Relaxed crystal structures

Sr4Zr3TiO12 (I4mm), relaxed in r2SCAN+rVV10:
{"group": "I4mm", "cell": {"a": 8.137, "c": 8.224}, "sites": [["Sr", "8c", 0.2497, 0.2497, 0], ["Zr", "2a", 0, 0, 0.2584], ["Zr", "4b", 0, 0.5, 0.2638], ["Ti", "2a", 0, 0, 0.7562], ["O", "2a", 0, 0, 0.0141], ["O", "2a", 0, 0, 0.5298], ["O", "4b", 0, 0.5, 0.0189], ["O", "8d", 0.2421, 0, 0.7734], ["O", "8d", 0.2497, 0, 0.2825]]}

Ba4Hf3TiO12 (Im-3m), relaxed in r2SCAN+rVV10:
{"group": "Im-3m", "cell": {"a": 8.24}, "sites": [["Ba", "8c", 0.25, 0.25, 0.25], ["Hf", "6b", 0, 0.5, 0.5], ["Ti", "2a", 0, 0, 0], ["O", "12d", 0.25, 0, 0.5], ["O", "12e", 0.2432, 0, 0]]}

Ca4Zr3TiO12 (I4mm), relaxed in r2SCAN+rVV10:
{"group": "I4mm", "cell": {"a": 7.94, "c": 8.584}, "sites": [["Ca", "8c", 0.2419, 0.2419, 0], ["Zr", "2a", 0, 0, 0.3007], ["Zr", "4b", 0, 0.5, 0.297], ["Ti", "2a", 0, 0, 0.7888], ["O", "2a", 0, 0, 0.0723], ["O", "2a", 0, 0, 0.5831], ["O", "4b", 0, 0.5, 0.0679], ["O", "8d", 0.2412, 0, 0.8357], ["O", "8d", 0.2506, 0, 0.3504]]}

Ca4Hf3TiO12 (I4mm), relaxed in r2SCAN+rVV10:
{"group": "I4mm", "cell": {"a": 7.94, "c": 8.397}, "sites": [["Ca", "8c", 0.2422, 0.2422, 0], ["Hf", "2a", 0, 0, 0.298], ["Hf", "4b", 0, 0.5, 0.2961], ["Ti", "2a", 0, 0, 0.7869], ["O", "2a", 0, 0, 0.0649], ["O", "2a", 0, 0, 0.5753], ["O", "4b", 0, 0.5, 0.062], ["O", "8d", 0.2423, 0, 0.8292], ["O", "8d", 0.2503, 0, 0.3413]]}
